Relaxed point defects in W8Cr (I4/mmm)

Each is one defect in a periodic cell, named by the atoms that it adds and removes. Nearby atoms may have rearranged, and its site needn't be the most stable one. Unless it was free, the lattice is the bulk crystal's, which may come from another functional.

Co in place of one W atom (CoCr6W47, net moment 2.9 μB), relaxed in r2SCAN:
54
Lattice="0 -9.4136 0 9.4136 0 0 0 0 9.4291" pbc="T T T"
Cr 0.004 -9.411 0.002
W 3.125 -9.395 0.001
W 6.291 -9.406 0.002
W 0.021 -6.29 0.002
Co 3.153 -6.263 0.002
W 6.219 -6.24 0.002
W 3.176 -3.196 0.002
W 6.255 -3.16 0.002
W 0.009 -3.125 0.002
W 1.552 -7.864 1.569
W 7.876 -7.868 1.571
W 4.706 -7.816 1.567
W 1.599 -4.709 1.567
Cr 4.722 -4.694 1.585
W 7.834 -4.704 1.573
W 4.712 -1.581 1.573
W 1.547 -1.54 1.571
W 7.879 -1.536 1.572
W 3.125 -9.409 3.141
W 6.296 -9.412 3.145
W 0.006 -6.291 3.141
W 6.249 -6.25 3.143
W 3.166 -6.249 3.122
W 3.166 -3.166 3.143
W 6.253 -3.162 3.146
W 0.004 -3.12 3.145
Cr 0.002 0 3.147
W 1.546 -7.87 4.716
W 7.877 -7.868 4.716
W 4.709 -7.823 4.716
W 1.593 -4.706 4.716
Cr 4.715 -4.701 4.716
W 7.836 -4.705 4.716
W 4.71 -1.579 4.716
W 1.547 -1.539 4.716
W 7.878 -1.537 4.716
W 3.125 -9.409 6.291
W 6.296 -9.412 6.288
W 0.006 -6.291 6.291
W 6.249 -6.25 6.289
W 3.166 -6.249 6.311
W 3.166 -3.166 6.289
W 6.253 -3.162 6.286
W 0.004 -3.12 6.288
Cr 0.002 0 6.286
Cr 4.722 -4.694 7.847
W 1.552 -7.864 7.863
W 7.876 -7.868 7.861
W 4.706 -7.816 7.866
W 1.599 -4.709 7.866
W 7.834 -4.704 7.859
W 4.712 -1.581 7.859
W 1.548 -1.54 7.861
W 7.88 -1.536 7.86

Co in place of one Cr atom (CoCr5W48, net moment 2 μB), relaxed in r2SCAN:
54
Lattice="0 -9.4136 0 9.4136 0 0 0 0 9.4291" pbc="T T T"
W 0 -6.305 0
W 3.166 -6.248 0
W 6.248 -6.248 0
W 3.166 -3.166 0
W 6.248 -3.166 0
W 0 -3.109 0
Co 0 0 0
W 3.109 0 0
W 6.305 0 0
W 1.549 -7.865 1.586
W 7.865 -7.865 1.586
W 4.707 -7.827 1.572
W 1.587 -4.707 1.572
Cr 4.707 -4.707 1.571
W 7.827 -4.707 1.572
W 4.707 -1.587 1.572
W 1.549 -1.549 1.586
W 7.865 -1.549 1.586
W 0 -6.292 3.144
W 3.168 -6.245 3.145
W 6.245 -6.245 3.145
W 3.168 -3.168 3.145
W 6.245 -3.168 3.145
W 0 -3.121 3.144
Cr 0 0 3.134
W 3.121 0 3.144
W 6.292 0 3.144
W 1.543 -7.871 4.715
W 7.871 -7.871 4.715
W 4.707 -7.827 4.715
W 1.587 -4.707 4.715
Cr 4.707 -4.707 4.715
W 7.827 -4.707 4.715
W 4.707 -1.587 4.715
W 1.543 -1.543 4.715
W 7.871 -1.543 4.715
W 0 -6.292 6.285
W 3.168 -6.245 6.284
W 6.245 -6.245 6.284
W 3.168 -3.168 6.284
W 6.245 -3.168 6.284
W 0 -3.121 6.285
Cr 0 0 6.295
W 3.121 0 6.285
W 6.292 0 6.285
W 1.549 -7.865 7.843
W 7.865 -7.865 7.843
W 1.549 -1.549 7.843
W 7.865 -1.549 7.843
W 4.707 -7.827 7.857
W 1.587 -4.707 7.857
Cr 4.707 -4.707 7.858
W 7.827 -4.707 7.857
W 4.707 -1.587 7.857
